Relaxed structures from a DFT study of the gas-phase protolysis CuCl + (CH3)2NNH2 → Cu(CH3N(CH3)NH) + HCl

They can include metastable forms and fragments. Learned potentials proposed many of the starting structures.

A free molecule (2 C, 1 Cu, 7 H and 2 N atoms, singlet), relaxed in ωB97X-D3(BJ):
12
pbc="F F F"
Cu -0.714 0.192 2.296
C -1.076 0.159 -0.826
H -0.813 0.572 -1.811
H -1.925 -0.53 -0.927
H -1.395 1.004 -0.161
N 0.049 -0.537 -0.255
C 1.218 0.314 -0.167
H 1.497 0.692 -1.163
H 1.02 1.179 0.516
H 2.065 -0.253 0.246
N -0.342 -1.091 0.977
H 0.414 -1.701 1.275

The reactants' complex (2 C, 1 Cl, 1 Cu, 8 H and 2 N atoms, singlet), relaxed in ωB97X-D3(BJ):
14
pbc="F F F"
Cu -0.779 0.363 1.939
Cl -2.088 1.614 2.988
C 1.025 0.872 -0.647
H 2.023 0.964 -0.191
H 0.344 1.605 -0.169
H 1.116 1.103 -1.717
N 0.544 -0.498 -0.511
C -0.784 -0.649 -1.094
H -1.131 -1.686 -0.97
H -0.717 -0.437 -2.17
H -1.525 0.035 -0.631
N 0.429 -0.779 0.912
H 0.164 -1.761 0.98
H 1.379 -0.745 1.279
